Relaxed point defects in Ti3AlC2 (P63/mmc)

Each is one defect in a periodic cell, named by the atoms that it adds and removes. Nearby atoms may have rearranged, and its site needn't be the most stable one. Unless it was free, the lattice is the bulk crystal's, which may come from another functional.

H in place of one C atom (Al18C35HTi54), relaxed in r2SCAN:
108
Lattice="-9.2073 0 0 4.6037 -7.9738 0 0 0 18.6314" pbc="T T T"
Ti -3.069 -5.316 -0.001
Ti 0 -5.317 -0.001
Ti 3.069 -5.316 -0.001
Ti -7.672 -2.658 -0.001
Ti -1.535 -2.658 -0.001
Ti 0 0 -0.001
C -3.069 -7.088 1.291
C 0 -7.087 1.29
C 3.069 -7.088 1.291
C -4.604 -4.429 1.291
C -1.535 -4.43 1.292
C 1.535 -4.43 1.292
C -6.138 -1.772 1.29
C -3.069 -1.772 1.29
C 0 -1.772 1.292
Ti -4.604 -6.202 2.364
Ti -1.535 -6.202 2.364
Ti 1.535 -6.202 2.364
Ti -6.138 -3.544 2.364
Ti -3.07 -3.544 2.364
Ti 0 -3.544 2.364
Ti -7.673 -0.885 2.364
Ti -4.604 -0.886 2.362
Ti -1.535 -0.885 2.364
Al -4.604 -7.968 4.657
Al -6.133 -5.319 4.657
Al -3.074 -5.319 4.657
Al 0 -5.324 4.657
Al -7.666 -2.654 4.657
Al -4.604 -2.652 4.654
Al -1.542 -2.654 4.657
Al -6.133 -0.003 4.654
Al -3.074 -0.003 4.654
Ti -1.527 -6.216 6.938
Ti 1.527 -6.216 6.938
Ti -6.129 -3.53 6.938
Ti -3.078 -3.53 6.938
Ti -7.657 -0.885 6.938
Ti -1.551 -0.885 6.938
Ti -4.604 -6.202 6.959
Ti 0 -3.544 6.951
Ti -4.604 -0.886 6.952
C -3.077 -7.083 8.036
C 0 -7.087 8.027
C 3.077 -7.083 8.036
C -4.604 -4.439 8.036
C -1.536 -4.431 8.023
C 1.536 -4.431 8.023
C -6.139 -1.772 8.027
C -3.069 -1.772 8.027
C 0 -1.77 8.023
Ti -1.543 -7.969 9.321
Ti 1.543 -7.969 9.321
Ti -2.997 -5.274 9.259
Ti 0 -5.317 9.318
Ti 2.997 -5.274 9.259
Ti -7.672 -2.657 9.318
Ti -4.604 -2.667 9.321
Ti -1.536 -2.657 9.318
Ti 0 -0.083 9.259
C -1.556 -6.199 10.608
C 1.556 -6.199 10.608
C -6.13 -3.564 10.608
C -3.078 -3.564 10.608
C 0 -3.544 10.614
C -7.686 -0.869 10.608
C -4.604 -0.886 10.614
C -1.522 -0.869 10.608
H -4.604 -6.202 10.669
Ti -3.036 -7.107 11.741
Ti 0 -7.083 11.68
Ti 3.036 -7.107 11.741
Ti -4.604 -4.392 11.741
Ti -1.538 -4.432 11.683
Ti 1.538 -4.432 11.683
Ti -6.142 -1.774 11.68
Ti -3.065 -1.774 11.68
Ti 0 -1.768 11.683
Al -1.55 -7.965 13.976
Al 1.55 -7.965 13.976
Al 4.604 -7.972 13.976
Al -3.07 -5.317 13.976
Al 0 -5.315 13.971
Al 3.07 -5.317 13.976
Al -4.604 -2.676 13.976
Al -1.534 -2.658 13.971
Al 1.534 -2.658 13.971
Ti -3.07 -7.087 16.263
Ti 0 -7.088 16.262
Ti 3.07 -7.087 16.263
Ti -4.604 -4.431 16.263
Ti -1.534 -4.43 16.265
Ti 1.534 -4.43 16.265
Ti -6.138 -1.772 16.262
Ti -3.07 -1.772 16.262
Ti 0 -1.772 16.265
C -4.604 -6.202 17.338
C -1.535 -6.202 17.337
C 1.535 -6.202 17.337
C -6.138 -3.544 17.337
C -3.069 -3.544 17.337
C 0 -3.544 17.338
C -7.673 -0.886 17.337
C -4.604 -0.886 17.334
C -1.535 -0.886 17.337
Ti -4.604 -2.659 18.628
Ti -6.139 0 18.628
Ti -3.068 0 18.628
